Relaxed structures: Sr2Zn2Sb2O

One point defect at a time was put into Sr2Zn2Sb2O: O vacancy; Sr-on-Zn antisite; Li interstitial. The perfect cell has 42 atoms. Its lattice was held, and the atoms relaxed.

Sr2Zn2Sb2O (P63/mmc), relaxed in r2SCAN+D3(BJ):
{"group": "P6_3/mmc", "cell": {"a": 4.435, "c": 19.496}, "sites": [["O", "2c", "1/3", "2/3", 0.25], ["Sb", "4f", "1/3", "2/3", 0.6094], ["Sr", "2a", 0, 0, 0], ["Sr", "2b", 0, 0, 0.25], ["Zn", "4f", "1/3", "2/3", 0.1472]]}

A neutral O vacancy in Sr2Zn2Sb2O (P63/mmc), 42-atom cell, relaxed in r2SCAN:
{"group": "P-62m", "cell": {"a": 7.722, "c": 19.674}, "sites": [["O", "2c", "1/3", "2/3", 0], ["O", "3g", 0, 0.6657, 0.5], ["Sb", "2e", 0, 0, 0.3587], ["Sb", "4h", "1/3", "2/3", 0.3584], ["Sb", "6i", 0, 0.6789, 0.1354], ["Sr", "3f", 0, 0.3709, 0], ["Sr", "3g", 0, 0.333, 0.5], ["Sr", "6i", 0, 0.3341, 0.2472], ["Zn", "2e", 0, 0, 0.0712], ["Zn", "4h", "1/3", "2/3", 0.1052], ["Zn", "6i", 0, 0.6667, 0.3973]]}

A neutral O vacancy in Sr2Zn2Sb2O (P63/mmc), 42-atom cell, relaxed in PBEsol:
{"group": "P-62m", "cell": {"a": 7.651, "c": 19.453}, "sites": [["O", "2c", "1/3", "2/3", 0], ["O", "3g", 0, 0.6658, 0.5], ["Sb", "2e", 0, 0, 0.3572], ["Sb", "4h", "1/3", "2/3", 0.3574], ["Sb", "6i", 0, 0.6813, 0.1358], ["Sr", "3f", 0, 0.3718, 0], ["Sr", "3g", 0, 0.3331, 0.5], ["Sr", "6i", 0, 0.3354, 0.247], ["Zn", "2e", 0, 0, 0.0703], ["Zn", "4h", "1/3", "2/3", 0.1066], ["Zn", "6i", 0, 0.667, 0.3961]]}

A neutral O vacancy in Sr2Zn2Sb2O (P63/mmc), 42-atom cell, relaxed in r2SCAN+D3(BJ):
{"group": "P-62m", "cell": {"a": 7.681, "c": 19.496}, "sites": [["O", "2c", "1/3", "2/3", 0], ["O", "3g", 0, 0.6658, 0.5], ["Sb", "2e", 0, 0, 0.3582], ["Sb", "4h", "1/3", "2/3", 0.3581], ["Sb", "6i", 0, 0.6795, 0.1356], ["Sr", "3f", 0, 0.37, 0], ["Sr", "3g", 0, 0.333, 0.5], ["Sr", "6i", 0, 0.3346, 0.2471], ["Zn", "2e", 0, 0, 0.0709], ["Zn", "4h", "1/3", "2/3", 0.1057], ["Zn", "6i", 0, 0.6668, 0.3967]]}

A neutral Sr-on-Zn antisite in Sr2Zn2Sb2O (P63/mmc), 42-atom cell, relaxed in r2SCAN (doubtful: the result may have an error that comes from the set-up or the analysis):
{"group": "P31m", "cell": {"a": 7.722, "c": 19.674}, "sites": [["O", "1a", 0, 0, 0.2606], ["O", "2b", "1/3", "2/3", 0.2544], ["O", "3c", 0, 0.667, 0.7476], ["Sb", "1a", 0, 0, 0.6096], ["Sb", "1a", 0, 0, 0.8849], ["Sb", "2b", "1/3", "2/3", 0.6095], ["Sb", "2b", "1/3", "2/3", 0.8861], ["Sb", "3c", 0, 0.6289, 0.1026], ["Sb", "3c", 0, 0.6652, 0.3949], ["Sr", "1a", 0, 0, 0.1477], ["Sr", "3c", 0, 0.3269, 0.9932], ["Sr", "3c", 0, 0.3326, 0.5026], ["Sr", "3c", 0, 0.3336, 0.748], ["Sr", "3c", 0, 0.3501, 0.2569], ["Zn", "1a", 0, 0, 0.359], ["Zn", "2b", "1/3", "2/3", 0.1489], ["Zn", "2b", "1/3", "2/3", 0.3581], ["Zn", "3c", 0, 0.6655, 0.8492], ["Zn", "3c", 0, 0.6666, 0.6464]]}

A neutral Sr-on-Zn antisite in Sr2Zn2Sb2O (P63/mmc), 42-atom cell, relaxed in PBEsol (doubtful: the result may have an error that comes from the set-up or the analysis):
{"group": "P31m", "cell": {"a": 7.651, "c": 19.453}, "sites": [["O", "1a", 0, 0, 0.2606], ["O", "2b", "1/3", "2/3", 0.2548], ["O", "3c", 0, 0.6666, 0.7473], ["Sb", "1a", 0, 0, 0.6086], ["Sb", "1a", 0, 0, 0.885], ["Sb", "2b", "1/3", "2/3", 0.6083], ["Sb", "2b", "1/3", "2/3", 0.8872], ["Sb", "3c", 0, 0.6288, 0.1014], ["Sb", "3c", 0, 0.6655, 0.3961], ["Sr", "1a", 0, 0, 0.1473], ["Sr", "3c", 0, 0.3255, 0.9928], ["Sr", "3c", 0, 0.3325, 0.5027], ["Sr", "3c", 0, 0.3335, 0.7477], ["Sr", "3c", 0, 0.3503, 0.2574], ["Zn", "1a", 0, 0, 0.3601], ["Zn", "2b", "1/3", "2/3", 0.1486], ["Zn", "2b", "1/3", "2/3", 0.3597], ["Zn", "3c", 0, 0.665, 0.85], ["Zn", "3c", 0, 0.6664, 0.645]]}

A neutral Sr-on-Zn antisite in Sr2Zn2Sb2O (P63/mmc), 42-atom cell, relaxed in r2SCAN+D3(BJ) (doubtful: the result may have an error that comes from the set-up or the analysis):
{"group": "P31m", "cell": {"a": 7.681, "c": 19.496}, "sites": [["O", "1a", 0, 0, 0.2608], ["O", "2b", "1/3", "2/3", 0.2544], ["O", "3c", 0, 0.6669, 0.7476], ["Sb", "1a", 0, 0, 0.6093], ["Sb", "1a", 0, 0, 0.8849], ["Sb", "2b", "1/3", "2/3", 0.6091], ["Sb", "2b", "1/3", "2/3", 0.8865], ["Sb", "3c", 0, 0.6292, 0.1023], ["Sb", "3c", 0, 0.6651, 0.3952], ["Sr", "1a", 0, 0, 0.1473], ["Sr", "3c", 0, 0.3263, 0.9932], ["Sr", "3c", 0, 0.3325, 0.5026], ["Sr", "3c", 0, 0.3336, 0.7479], ["Sr", "3c", 0, 0.3488, 0.2568], ["Zn", "1a", 0, 0, 0.36], ["Zn", "2b", "1/3", "2/3", 0.1486], ["Zn", "2b", "1/3", "2/3", 0.3586], ["Zn", "3c", 0, 0.6653, 0.8498], ["Zn", "3c", 0, 0.6665, 0.6457]]}

A neutral Li interstitial in Sr2Zn2Sb2O (P63/mmc), 42-atom cell, relaxed in r2SCAN:
{"group": "P-62m", "cell": {"a": 7.722, "c": 19.674}, "sites": [["Li", "1b", 0, 0, 0.5], ["O", "1a", 0, 0, 0], ["O", "2c", "1/3", "2/3", 0], ["O", "3g", 0, 0.7382, 0.5], ["Sb", "2e", 0, 0, 0.3456], ["Sb", "4h", "1/3", "2/3", 0.3688], ["Sb", "6i", 0, 0.668, 0.1403], ["Sr", "3f", 0, 0.3337, 0], ["Sr", "3g", 0, 0.3746, 0.5], ["Sr", "6i", 0, 0.3422, 0.2491], ["Zn", "2e", 0, 0, 0.1022], ["Zn", "4h", "1/3", "2/3", 0.1026], ["Zn", "6i", 0, 0.6884, 0.3966]]}

A neutral Li interstitial in Sr2Zn2Sb2O (P63/mmc), 42-atom cell, relaxed in PBEsol:
{"group": "P-62m", "cell": {"a": 7.651, "c": 19.453}, "sites": [["Li", "1b", 0, 0, 0.5], ["O", "1a", 0, 0, 0], ["O", "2c", "1/3", "2/3", 0], ["O", "3g", 0, 0.7381, 0.5], ["Sb", "2e", 0, 0, 0.3442], ["Sb", "4h", "1/3", "2/3", 0.3681], ["Sb", "6i", 0, 0.6684, 0.1413], ["Sr", "3f", 0, 0.3339, 0], ["Sr", "3g", 0, 0.3751, 0.5], ["Sr", "6i", 0, 0.3432, 0.2492], ["Zn", "2e", 0, 0, 0.1032], ["Zn", "4h", "1/3", "2/3", 0.1038], ["Zn", "6i", 0, 0.6877, 0.3956]]}

A neutral Li interstitial in Sr2Zn2Sb2O (P63/mmc), 42-atom cell, relaxed in r2SCAN+D3(BJ):
{"group": "P-62m", "cell": {"a": 7.681, "c": 19.496}, "sites": [["Li", "1b", 0, 0, 0.5], ["O", "1a", 0, 0, 0], ["O", "2c", "1/3", "2/3", 0], ["O", "3g", 0, 0.7378, 0.5], ["Sb", "2e", 0, 0, 0.345], ["Sb", "4h", "1/3", "2/3", 0.3684], ["Sb", "6i", 0, 0.6682, 0.1406], ["Sr", "3f", 0, 0.3337, 0], ["Sr", "3g", 0, 0.3751, 0.5], ["Sr", "6i", 0, 0.3428, 0.2492], ["Zn", "2e", 0, 0, 0.1028], ["Zn", "4h", "1/3", "2/3", 0.1032], ["Zn", "6i", 0, 0.6881, 0.396]]}
